Relaxed structures from a DFT study of an adlayer of atomic Br on Si-terminated NbSi2(10-12)

They can include metastable forms and reference structures, such as a clean host or a free molecule. Learned potentials proposed many of the starting structures, and made any amorphous part.

A slab (Br17Nb27Si60), relaxed in rev-vdW-DF2 with the first 45 atoms held:
104
Lattice="14.3393 0 0 -4.658 10.7008 0 0 0 25" pbc="T T F"
Si 10.837 1.617 6
Si 6.56 2.243 6.037
Si -0.275 5.184 6
Si 9.787 5.81 6.037
Si 2.952 8.751 6
Si -1.325 9.377 6.037
Si 13.782 0.504 6.487
Si 2.67 4.071 6.487
Si 5.897 7.638 6.487
Nb 8.364 0.541 6.881
Si 4.105 1.081 6.863
Nb 11.592 4.108 6.881
Si 7.332 4.648 6.863
Nb 0.479 7.674 6.881
Si 10.559 8.215 6.863
Nb 0.284 2.986 7.313
Nb 3.511 6.553 7.313
Nb 6.738 10.12 7.313
Nb 1.702 0.082 7.744
Nb 4.929 3.648 7.744
Nb 8.156 7.215 7.744
Si 9.119 3.031 7.763
Si -1.993 6.598 7.763
Si 1.234 10.165 7.763
Si 12.238 1.901 8.138
Si 1.126 5.468 8.138
Si 4.353 9.035 8.138
Si 6.803 2.023 8.588
Si 2.526 2.649 8.626
Si 10.03 5.59 8.588
Si 5.753 6.216 8.626
Si -1.082 9.157 8.588
Si 8.981 9.783 8.626
Si 9.748 0.911 9.076
Si -1.364 4.478 9.076
Si 1.863 8.045 9.076
Nb 4.331 0.947 9.47
Si 0.071 1.487 9.451
Nb 7.558 4.514 9.47
Si 3.298 5.054 9.451
Nb 10.785 8.081 9.47
Si 6.525 8.621 9.451
Nb 10.589 3.393 9.901
Nb -0.523 6.96 9.901
Nb 2.704 10.526 9.901
Nb 11.988 0.484 10.295
Si 5.084 3.487 10.335
Nb 0.901 4.074 10.278
Nb 4.123 7.611 10.338
Si 8.337 6.967 10.4
Si -2.788 10.544 10.351
Si 11.451 5.847 10.725
Si 0.33 9.407 10.684
Si 8.12 2.318 10.759
Si 2.702 2.392 11.128
Si 12.899 3.119 11.136
Si 5.972 5.967 11.233
Si 9.119 9.469 11.209
Si 1.726 6.654 11.256
Si 4.96 10.24 11.282
Si 5.79 1.391 11.67
Si 8.96 4.806 11.674
Si -2.17 8.388 11.701
Si 10.211 1.909 11.947
Nb 0.284 1.332 12.005
Nb 3.454 4.904 11.997
Nb 6.765 8.501 11.965
Si 2.537 9.01 12.081
Si -0.697 5.383 12.153
Nb 3.296 0.22 12.56
Nb 6.617 3.803 12.59
Nb 9.855 7.186 12.61
Si 12.268 1.419 12.796
Si 1.122 3.705 12.777
Nb 11.27 4.346 12.804
Si 4.52 7.737 12.872
Nb 0.085 8.064 12.885
Nb 7.99 0.898 13.018
Si 4.192 2.72 13.065
Si -3.714 9.806 13.051
Si 7.309 6.365 13.368
Si 1.031 10.39 13.358
Si -2.042 6.675 13.726
Si 1.325 5.71 13.862
Si 4.572 9.658 14.145
Br 7.026 10.083 14.232
Br 4.145 6.029 14.362
Si 0.105 1.801 14.482
Si 8.069 3.628 14.765
Br -1.253 9.412 14.82
Br 9.843 5.287 14.859
Br 9.819 8.671 14.922
Br 2.523 1.675 15.008
Br 12.614 3.399 15.007
Br 5.25 3.313 15.105
Br 9.562 1.861 15.173
Br 1.547 7.798 15.153
Br 6.513 0.383 15.384
Br 7.022 6.856 15.663
Br 1.372 4.703 16.005
Br -1.795 6.538 16.071
Br 4.553 9.167 16.402
Br -0.321 0.914 16.569
Br 7.702 3.77 17.067

A slab (Br17Nb27Si60), relaxed in rev-vdW-DF2 with the first 45 atoms held:
104
Lattice="14.3393 0 0 -4.658 10.7008 0 0 0 25" pbc="T T F"
Si 10.837 1.617 6
Si 6.56 2.243 6.037
Si -0.275 5.184 6
Si 9.787 5.81 6.037
Si 2.952 8.751 6
Si -1.325 9.377 6.037
Si 13.782 0.504 6.487
Si 2.67 4.071 6.487
Si 5.897 7.638 6.487
Nb 8.364 0.541 6.881
Si 4.105 1.081 6.863
Nb 11.592 4.108 6.881
Si 7.332 4.648 6.863
Nb 0.479 7.674 6.881
Si 10.559 8.215 6.863
Nb 0.284 2.986 7.313
Nb 3.511 6.553 7.313
Nb 6.738 10.12 7.313
Nb 1.702 0.082 7.744
Nb 4.929 3.648 7.744
Nb 8.156 7.215 7.744
Si 9.119 3.031 7.763
Si -1.993 6.598 7.763
Si 1.234 10.165 7.763
Si 12.238 1.901 8.138
Si 1.126 5.468 8.138
Si 4.353 9.035 8.138
Si 6.803 2.023 8.588
Si 2.526 2.649 8.626
Si 10.03 5.59 8.588
Si 5.753 6.216 8.626
Si -1.082 9.157 8.588
Si 8.981 9.783 8.626
Si 9.748 0.911 9.076
Si -1.364 4.478 9.076
Si 1.863 8.045 9.076
Nb 4.331 0.947 9.47
Si 0.071 1.487 9.451
Nb 7.558 4.514 9.47
Si 3.298 5.054 9.451
Nb 10.785 8.081 9.47
Si 6.525 8.621 9.451
Nb 10.589 3.393 9.901
Nb -0.523 6.96 9.901
Nb 2.704 10.526 9.901
Nb 11.999 0.468 10.286
Si 5.091 3.492 10.327
Nb 0.904 4.072 10.294
Si -2.782 10.545 10.34
Si 8.332 7.025 10.386
Nb 4.126 7.619 10.356
Si 8.164 2.281 10.69
Si 11.459 5.853 10.722
Si 0.317 9.414 10.69
Si 2.739 2.414 11.173
Si 12.878 3.119 11.182
Si 5.961 6.005 11.249
Si 9.157 9.495 11.221
Si 1.724 6.663 11.254
Si 4.949 10.236 11.287
Si 8.971 4.913 11.609
Si 5.747 1.385 11.672
Si -2.175 8.404 11.704
Nb 0.313 1.355 12.002
Si 10.267 1.927 12.013
Nb 3.454 4.927 11.998
Nb 6.786 8.534 11.961
Si 2.526 8.99 12.062
Si -0.69 5.394 12.181
Nb 3.311 0.209 12.504
Nb 6.588 3.79 12.489
Nb 9.859 7.216 12.623
Si 12.295 1.202 12.804
Si 1.121 3.764 12.805
Nb 11.207 4.391 12.824
Nb 7.973 0.888 12.948
Si 4.547 7.799 12.944
Nb 0.079 8.067 12.9
Si 4.234 2.784 13.071
Si -3.685 9.859 13.082
Si 7.359 6.411 13.341
Si 1.029 10.382 13.339
Si 8.893 3.308 13.555
Si -2.047 6.669 13.741
Si 1.341 5.785 13.884
Si 4.48 9.715 14.257
Br 6.996 10.084 14.309
Si -0.083 2.035 14.37
Br 4.095 6 14.399
Br 9.702 5.377 14.847
Br -1.319 9.457 14.812
Br 3.219 1.976 14.946
Br 9.801 8.732 14.921
Br 12.428 3.304 15.084
Br 6.245 3.752 15.121
Br 1.517 7.875 15.211
Br 6.391 0.528 15.312
Br 9.286 2.006 15.44
Br 6.987 6.919 15.617
Br 1.283 4.721 15.974
Br -1.838 6.529 16.045
Br 0.272 1.158 16.426
Br 4.49 9.284 16.502
Br 10.145 3.565 17.695

A slab (Br17Nb27Si60), relaxed in rev-vdW-DF2 with the first 45 atoms held:
104
Lattice="14.3393 0 0 -4.658 10.7008 0 0 0 25" pbc="T T F"
Si 10.837 1.617 6
Si 6.56 2.243 6.037
Si -0.275 5.184 6
Si 9.787 5.81 6.037
Si 2.952 8.751 6
Si -1.325 9.377 6.037
Si 13.782 0.504 6.487
Si 2.67 4.071 6.487
Si 5.897 7.638 6.487
Nb 8.364 0.541 6.881
Si 4.105 1.081 6.863
Nb 11.592 4.108 6.881
Si 7.332 4.648 6.863
Nb 0.479 7.674 6.881
Si 10.559 8.215 6.863
Nb 0.284 2.986 7.313
Nb 3.511 6.553 7.313
Nb 6.738 10.12 7.313
Nb 1.702 0.082 7.744
Nb 4.929 3.648 7.744
Nb 8.156 7.215 7.744
Si 9.119 3.031 7.763
Si -1.993 6.598 7.763
Si 1.234 10.165 7.763
Si 12.238 1.901 8.138
Si 1.126 5.468 8.138
Si 4.353 9.035 8.138
Si 6.803 2.023 8.588
Si 2.526 2.649 8.626
Si 10.03 5.59 8.588
Si 5.753 6.216 8.626
Si -1.082 9.157 8.588
Si 8.981 9.783 8.626
Si 9.748 0.911 9.076
Si -1.364 4.478 9.076
Si 1.863 8.045 9.076
Nb 4.331 0.947 9.47
Si 0.071 1.487 9.451
Nb 7.558 4.514 9.47
Si 3.298 5.054 9.451
Nb 10.785 8.081 9.47
Si 6.525 8.621 9.451
Nb 10.589 3.393 9.901
Nb -0.523 6.96 9.901
Nb 2.704 10.526 9.901
Si 5.112 3.437 10.322
Nb 0.882 4.037 10.282
Si 8.302 7.027 10.331
Nb 4.133 7.636 10.31
Nb 12.016 0.486 10.351
Si -2.79 10.577 10.385
Si 8.236 2.274 10.652
Si 11.404 5.832 10.707
Si 0.326 9.422 10.706
Si 4.993 10.215 11.12
Si 2.62 2.305 11.153
Si 6.028 6.014 11.184
Si 1.747 6.647 11.219
Si 9.203 9.548 11.2
Si 12.817 3.084 11.275
Si -2.181 8.467 11.628
Si 5.742 1.214 11.66
Si 9.017 4.964 11.656
Nb 0.276 1.379 11.966
Si -0.779 5.473 12.015
Si 10.428 1.821 12.061
Nb 6.726 8.458 12.052
Si 2.523 8.976 12.144
Nb 3.538 5.009 12.213
Nb 9.811 7.357 12.431
Nb 6.534 3.75 12.463
Nb 3.405 0.083 12.606
Nb 7.965 0.932 12.849
Nb 0.031 7.989 12.823
Si 12.409 0.397 12.909
Si 4.175 2.607 12.896
Si 1.181 4.542 12.858
Si 4.364 7.338 12.876
Nb 11.262 4.401 12.988
Si 8.924 3.251 13.302
Si 7.474 6.251 13.326
Si -3.766 10.002 13.341
Si 4.688 9.495 13.384
Si -2.234 6.819 13.567
Si 1.205 10.241 13.717
Si 12.274 2.325 14.107
Br 0.518 2.791 14.306
Br 5.093 4.779 14.486
Br 7.537 9.343 14.483
Br 6.766 2.309 14.804
Si 2.88 5.954 14.814
Br -1.397 9.144 14.805
Br 3.452 1.672 14.878
Br 0.887 7.03 15.127
Br 10.187 7.326 15.089
Br 9.333 0.193 15.2
Br 9.657 3.989 15.303
Br -1.713 5.195 15.317
Br 7.316 6.39 15.737
Br -4.074 10.543 15.669
Br 1.414 10.159 16.053
Br 4.039 7.458 16.174
Br 12.226 1.906 16.373
Br 2.453 4.474 16.572

A slab (Br18Nb27Si60), relaxed in rev-vdW-DF2 with the first 45 atoms held:
105
Lattice="14.3393 0 0 -4.658 10.7008 0 0 0 25" pbc="T T F"
Si 10.837 1.617 6
Si 6.56 2.243 6.037
Si -0.275 5.184 6
Si 9.787 5.81 6.037
Si 2.952 8.751 6
Si -1.325 9.377 6.037
Si 13.782 0.504 6.487
Si 2.67 4.071 6.487
Si 5.897 7.638 6.487
Nb 8.364 0.541 6.881
Si 4.105 1.081 6.863
Nb 11.592 4.108 6.881
Si 7.332 4.648 6.863
Nb 0.479 7.674 6.881
Si 10.559 8.215 6.863
Nb 0.284 2.986 7.313
Nb 3.511 6.553 7.313
Nb 6.738 10.12 7.313
Nb 1.702 0.082 7.744
Nb 4.929 3.648 7.744
Nb 8.156 7.215 7.744
Si 9.119 3.031 7.763
Si -1.993 6.598 7.763
Si 1.234 10.165 7.763
Si 12.238 1.901 8.138
Si 1.126 5.468 8.138
Si 4.353 9.035 8.138
Si 6.803 2.023 8.588
Si 2.526 2.649 8.626
Si 10.03 5.59 8.588
Si 5.753 6.216 8.626
Si -1.082 9.157 8.588
Si 8.981 9.783 8.626
Si 9.748 0.911 9.076
Si -1.364 4.478 9.076
Si 1.863 8.045 9.076
Nb 4.331 0.947 9.47
Si 0.071 1.487 9.451
Nb 7.558 4.514 9.47
Si 3.298 5.054 9.451
Nb 10.785 8.081 9.47
Si 6.525 8.621 9.451
Nb 10.589 3.393 9.901
Nb -0.523 6.96 9.901
Nb 2.704 10.526 9.901
Nb 12.005 0.502 10.344
Si 5.076 3.468 10.319
Nb 0.893 4.069 10.344
Si 8.304 7.035 10.319
Nb 4.12 7.636 10.344
Si -2.809 10.602 10.319
Si 8.2 2.272 10.711
Si 11.428 5.84 10.711
Si 0.315 9.406 10.711
Si 2.747 2.447 11.209
Si 5.975 6.014 11.208
Si 9.202 9.581 11.208
Si 12.824 3.066 11.289
Si 1.712 6.633 11.29
Si 4.939 10.2 11.289
Si 5.746 1.401 11.727
Si 8.974 4.968 11.727
Si -2.139 8.535 11.726
Nb 0.328 1.353 11.932
Nb 3.555 4.92 11.932
Nb 6.782 8.487 11.932
Si 10.38 1.861 12.016
Si -0.732 5.428 12.016
Si 2.495 8.996 12.016
Nb 3.353 0.228 12.436
Nb 6.581 3.795 12.436
Nb 9.808 7.362 12.436
Si 12.453 0.673 12.982
Nb 8.023 0.835 13.026
Si 1.342 4.241 12.982
Nb 11.25 4.402 13.026
Si 4.569 7.807 12.982
Nb 0.138 7.969 13.026
Si 4.085 2.84 13.325
Si 7.311 6.407 13.325
Si -3.801 9.974 13.325
Si 8.88 3.275 13.428
Si -2.232 6.842 13.428
Si 0.994 10.409 13.428
Br 0.67 2.437 14.306
Br 3.897 6.004 14.306
Br 7.122 9.572 14.306
Si 11.672 2.218 14.518
Si 0.56 5.785 14.52
Si 3.788 9.352 14.518
Br 3.254 0.335 14.976
Br 6.482 3.9 14.976
Br 9.709 7.468 14.976
Br 6.414 0.9 15.314
Br 9.63 1.226 15.29
Br 9.642 4.468 15.314
Br -1.482 4.793 15.29
Br -1.47 8.035 15.314
Br 1.746 8.358 15.289
Br 3.564 3.24 15.664
Br 6.79 6.807 15.664
Br -4.319 10.374 15.665
Br 12.354 1.953 16.733
Br 1.242 5.518 16.734
Br 4.47 9.086 16.733

A slab (Br18Nb27Si60), relaxed in rev-vdW-DF2 with the first 45 atoms held:
105
Lattice="14.3393 0 0 -4.658 10.7008 0 0 0 25" pbc="T T F"
Si 10.837 1.617 6
Si 6.56 2.243 6.037
Si -0.275 5.184 6
Si 9.787 5.81 6.037
Si 2.952 8.751 6
Si -1.325 9.377 6.037
Si 13.782 0.504 6.487
Si 2.67 4.071 6.487
Si 5.897 7.638 6.487
Nb 8.364 0.541 6.881
Si 4.105 1.081 6.863
Nb 11.592 4.108 6.881
Si 7.332 4.648 6.863
Nb 0.479 7.674 6.881
Si 10.559 8.215 6.863
Nb 0.284 2.986 7.313
Nb 3.511 6.553 7.313
Nb 6.738 10.12 7.313
Nb 1.702 0.082 7.744
Nb 4.929 3.648 7.744
Nb 8.156 7.215 7.744
Si 9.119 3.031 7.763
Si -1.993 6.598 7.763
Si 1.234 10.165 7.763
Si 12.238 1.901 8.138
Si 1.126 5.468 8.138
Si 4.353 9.035 8.138
Si 6.803 2.023 8.588
Si 2.526 2.649 8.626
Si 10.03 5.59 8.588
Si 5.753 6.216 8.626
Si -1.082 9.157 8.588
Si 8.981 9.783 8.626
Si 9.748 0.911 9.076
Si -1.364 4.478 9.076
Si 1.863 8.045 9.076
Nb 4.331 0.947 9.47
Si 0.071 1.487 9.451
Nb 7.558 4.514 9.47
Si 3.298 5.054 9.451
Nb 10.785 8.081 9.47
Si 6.525 8.621 9.451
Nb 10.589 3.393 9.901
Nb -0.523 6.96 9.901
Nb 2.704 10.526 9.901
Nb 12 0.506 10.318
Si 5.07 3.451 10.323
Nb 0.899 4.068 10.325
Si 8.308 7.032 10.316
Nb 4.122 7.624 10.326
Si -2.807 10.595 10.325
Si 8.154 2.273 10.693
Si 11.436 5.819 10.718
Si 0.315 9.406 10.708
Si 12.883 3.148 11.193
Si 5.999 6.028 11.195
Si 1.744 6.657 11.236
Si 2.72 2.481 11.283
Si 9.165 9.616 11.296
Si 4.954 10.214 11.266
Si 5.734 1.373 11.733
Si 8.94 4.956 11.744
Si -2.166 8.486 11.762
Nb 0.324 1.391 11.945
Si 10.293 1.846 11.942
Nb 3.58 4.952 11.929
Nb 6.797 8.535 11.921
Si 2.501 9 12.047
Si -0.654 5.407 12.106
Nb 3.344 0.208 12.448
Nb 6.607 3.794 12.389
Nb 9.809 7.321 12.424
Si 4.548 7.819 12.888
Nb 0.125 7.961 12.915
Nb 8.009 0.842 12.973
Si 12.359 1.488 12.957
Nb 11.261 4.274 12.97
Si 1.401 4.893 13.167
Si 4.22 2.816 13.266
Si 7.313 6.493 13.34
Si -3.728 9.966 13.276
Si -2.233 6.652 13.393
Si 0.963 10.32 13.414
Si 8.903 3.249 13.531
Br 0.787 2.66 14.238
Br 6.994 9.993 14.228
Br 4.251 5.965 14.264
Si 4.584 9.666 14.268
Br 9.596 7.297 14.921
Br 3.22 0.243 15.034
Si 12.765 3.442 15.101
Br 7.196 3.977 15.069
Br -1.499 7.742 15.24
Br 1.647 7.859 15.213
Br 6.463 0.655 15.272
Br 9.494 1.676 15.274
Br -4.399 10.262 15.489
Br 3.92 3.212 15.618
Si 1.897 5.518 15.639
Br 6.731 7.021 15.697
Br 10.8 4.655 15.782
Br 4.447 9.311 16.541
Br 12.593 1.869 16.748
Br -0.228 4.876 16.708
Br 2.896 5.795 17.691

A slab (Nb27Si60), relaxed in rev-vdW-DF2 with the first 45 atoms held:
87
Lattice="14.3393 0 0 -4.658 10.7008 0 0 0 25" pbc="T T F"
Si 10.837 1.617 6
Si 6.56 2.243 6.037
Si -0.275 5.184 6
Si 9.787 5.81 6.037
Si 2.952 8.751 6
Si -1.325 9.377 6.037
Si 13.782 0.504 6.487
Si 2.67 4.071 6.487
Si 5.897 7.638 6.487
Nb 8.364 0.541 6.881
Si 4.105 1.081 6.863
Nb 11.592 4.108 6.881
Si 7.332 4.648 6.863
Nb 0.479 7.674 6.881
Si 10.559 8.215 6.863
Nb 0.284 2.986 7.313
Nb 3.511 6.553 7.313
Nb 6.738 10.12 7.313
Nb 1.702 0.082 7.744
Nb 4.929 3.648 7.744
Nb 8.156 7.215 7.744
Si 9.119 3.031 7.763
Si -1.993 6.598 7.763
Si 1.234 10.165 7.763
Si 12.238 1.901 8.138
Si 1.126 5.468 8.138
Si 4.353 9.035 8.138
Si 6.803 2.023 8.588
Si 2.526 2.649 8.626
Si 10.03 5.59 8.588
Si 5.753 6.216 8.626
Si -1.082 9.157 8.588
Si 8.981 9.783 8.626
Si 9.748 0.911 9.076
Si -1.364 4.478 9.076
Si 1.863 8.045 9.076
Nb 4.331 0.947 9.47
Si 0.071 1.487 9.451
Nb 7.558 4.514 9.47
Si 3.298 5.054 9.451
Nb 10.785 8.081 9.47
Si 6.525 8.621 9.451
Nb 10.589 3.393 9.901
Nb -0.523 6.96 9.901
Nb 2.704 10.526 9.901
Nb 12.006 0.493 10.309
Si 5.085 3.425 10.323
Nb 0.894 4.06 10.309
Si 8.312 6.991 10.323
Nb 4.121 7.627 10.309
Si -2.801 10.559 10.323
Si 8.22 2.305 10.712
Si 11.447 5.871 10.712
Si 0.335 9.438 10.712
Si 12.835 3.068 11.181
Si 1.723 6.636 11.182
Si 4.95 10.204 11.182
Si 2.725 2.431 11.256
Si 5.953 5.998 11.257
Si 9.18 9.564 11.256
Si 5.708 1.326 11.71
Si 8.936 4.892 11.71
Si -2.176 8.459 11.709
Nb 0.31 1.383 12.035
Nb 3.537 4.949 12.035
Nb 6.764 8.517 12.035
Si 10.46 1.902 12.214
Si -0.651 5.467 12.215
Si 2.575 9.035 12.213
Nb 3.357 0.204 12.409
Nb 6.584 3.771 12.408
Nb 9.811 7.337 12.409
Si 12.266 0.227 12.945
Nb 7.967 0.886 12.866
Si 1.153 3.794 12.945
Nb 11.194 4.453 12.866
Si 4.377 7.36 12.944
Nb 0.082 8.019 12.866
Si 4.203 2.637 13.207
Si 7.431 6.202 13.207
Si -3.681 9.77 13.206
Si 12.812 2.6 13.576
Si 8.919 3.296 13.606
Si 1.702 6.169 13.576
Si -2.193 6.862 13.605
Si 4.922 9.732 13.576
Si 1.034 10.429 13.606
